Relaxed structures: LaGa0.75Sc0.25O3/LaScO3 on K0.5Ag0.5TaO3(001)

Each layer is strained to the substrate's lattice, and an alloy is one ordered cell. In a superlattice, the layers' middles were held while the interfaces relaxed.

A superlattice of the two layers (Ga8La24O72Sc16), relaxed in r2SCAN:
120
Lattice="5.598 0 0 0 5.598 0 -0.0302 -0.0182 48.4126" pbc="T T T"
O 4.045 1.161 0.289
O 4.444 4.022 0.279
O 0.483 0.1 1.915
La 5.573 2.591 1.925
O 2.346 2.899 1.916
La 2.853 5.432 1.925
O 4.041 1.155 3.58
O 4.448 4.017 3.586
Sc 2.795 2.796 3.925
Ga 0.008 5.589 3.907
O 1.155 1.566 4.241
O 1.561 4.434 4.256
La 2.751 0.146 5.919
O 3.214 2.718 5.946
La 0.026 2.968 5.907
O 5.143 5.502 5.897
O 1.242 1.536 7.511
O 1.526 4.342 7.51
Ga 2.788 2.792 7.834
Ga 5.587 5.591 7.834
O 4.05 1.243 8.158
O 4.334 4.049 8.158
O 2.37 2.866 9.726
O 0.43 0.081 9.768
La 5.555 2.618 9.763
La 2.827 5.44 9.756
O 4.017 1.146 11.434
O 4.431 4.01 11.439
Sc 2.783 2.789 11.751
Ga 5.582 5.588 11.751
O 1.134 1.568 12.064
O 1.548 4.432 12.069
La 2.738 0.139 13.747
La 0.01 2.961 13.74
O 5.135 5.497 13.734
O 3.195 2.712 13.777
O 1.233 1.528 15.341
O 1.515 4.334 15.341
Ga 2.777 2.786 15.666
Ga 5.579 5.585 15.666
O 4.041 1.237 15.985
O 4.323 4.042 15.986
O 0.428 0.075 17.6
La 5.545 2.611 17.586
O 2.353 2.86 17.555
La 2.82 5.434 17.578
O 4.017 1.153 19.229
O 4.409 4.015 19.236
Sc 2.784 2.787 19.579
Ga 5.558 5.585 19.58
O 1.132 1.554 19.914
O 1.528 4.418 19.919
La 2.713 0.171 21.564
O 3.252 2.657 21.601
La 0.012 2.986 21.555
O 5.08 5.466 21.556
O 1.089 1.661 23.216
O 1.635 4.455 23.213
Sc 2.755 2.778 23.644
Sc 5.568 5.583 23.622
O 3.892 1.107 24.043
O 4.431 3.912 24.037
O 0.483 0.123 25.689
La 5.502 2.57 25.687
O 2.247 2.922 25.698
La 2.826 5.369 25.692
O 3.905 1.119 27.328
O 4.427 3.918 27.328
Sc 2.768 2.782 27.757
Sc 5.566 5.581 27.753
O 1.107 1.646 28.179
O 1.628 4.446 28.179
La 2.706 0.195 29.816
O 3.287 2.643 29.817
La 0.031 2.994 29.816
O 5.048 5.441 29.816
O 1.107 1.646 31.453
O 1.631 4.445 31.453
Sc 2.769 2.781 31.878
Sc 5.568 5.58 31.878
O 3.906 1.116 32.303
O 4.43 3.915 32.303
O 0.488 0.121 33.945
La 5.506 2.569 33.945
O 2.251 2.92 33.945
La 2.83 5.368 33.945
O 3.906 1.116 35.586
O 4.43 3.915 35.586
Sc 2.769 2.781 36.012
Sc 5.568 5.58 36.012
O 1.107 1.646 36.437
O 1.631 4.445 36.437
La 2.707 0.193 38.079
O 3.287 2.642 38.079
La 0.031 2.992 38.079
O 5.05 5.441 38.079
O 1.107 1.644 39.716
O 1.629 4.444 39.717
Sc 2.767 2.78 40.141
Sc 5.566 5.579 40.145
O 3.905 1.117 40.569
O 4.428 3.915 40.57
O 0.483 0.121 42.21
La 5.5 2.567 42.213
O 2.246 2.918 42.201
La 2.826 5.366 42.207
O 3.895 1.106 43.853
O 4.428 3.911 43.86
Sc 2.755 2.775 44.256
Sc 5.565 5.579 44.281
O 1.093 1.652 44.69
O 1.63 4.447 44.689
La 2.707 0.169 46.335
O 3.257 2.651 46.301
La 0.014 2.983 46.349
O 5.072 5.459 46.353
O 1.132 1.543 47.983
O 1.527 4.412 47.968
Sc 2.781 2.783 48.321
Ga 5.561 5.573 48.336
